Relaxed surfaces of PtIn (P63/mmc)

Miller indices refer to the conventional cell with roughly a = 4.2 Å, c = 5.4 Å. A slab's termination, or an adsorbate's site, needn't be the most stable one. Unless it was free, the lattice is the bulk crystal's, which may come from another functional.

A (10-10) slab (4 In and 4 Pt atoms), relaxed in RPBE:
8
Lattice="4.2024 0 0 0 5.6357 0 0 0 20.4057" pbc="T T F"
In 0 4.227 7.389
Pt 2.101 0.043 8.387
Pt 2.101 2.775 8.387
In 0 1.409 9.652
In 2.101 4.227 10.753
Pt 0 2.861 12.019
Pt 0 5.592 12.019
In 2.101 1.409 13.017

A (10-10) slab with H added as an adsorbate (1 H, 8 In and 8 Pt atoms), relaxed in RPBE with the first 8 atoms held:
17
Lattice="4.2024 5.6357 0 -4.2024 5.6357 0 0 0 20.4057" pbc="T T F"
In 0 4.227 6.139
In 0 9.862 6.139
Pt -2.101 5.679 7.137
Pt 2.101 5.679 7.137
Pt -2.101 8.41 7.137
Pt 2.101 8.41 7.137
In 0 1.409 8.402
In 0 7.045 8.402
In -2.11 4.227 9.511
In 2.092 4.227 9.511
Pt -0.009 2.846 10.748
Pt -0.009 5.608 10.748
Pt 4.193 5.627 10.862
Pt -0.009 8.462 10.862
In -2.11 7.045 11.841
In 2.092 7.045 11.841
H -0.006 9.862 11.906

A (10-10) slab with CO added as an adsorbate (1 C, 8 In, 1 O and 8 Pt atoms), relaxed in RPBE with the first 8 atoms held:
18
Lattice="4.2024 5.6357 0 -4.2024 5.6357 0 0 0 20.4057" pbc="T T F"
In 0 4.227 6.139
In 0 9.862 6.139
Pt -2.101 5.679 7.137
Pt 2.101 5.679 7.137
Pt -2.101 8.41 7.137
Pt 2.101 8.41 7.137
In 0 1.409 8.402
In 0 7.045 8.402
In -2.076 4.226 9.487
In 2.077 4.226 9.488
Pt 0 2.841 10.763
Pt 0 5.612 10.76
Pt 0.001 8.477 10.978
Pt 0.001 11.248 10.975
In -2.1 7.044 11.868
In 2.102 7.043 11.869
C 0.006 9.863 12.466
O 0.011 9.864 13.649
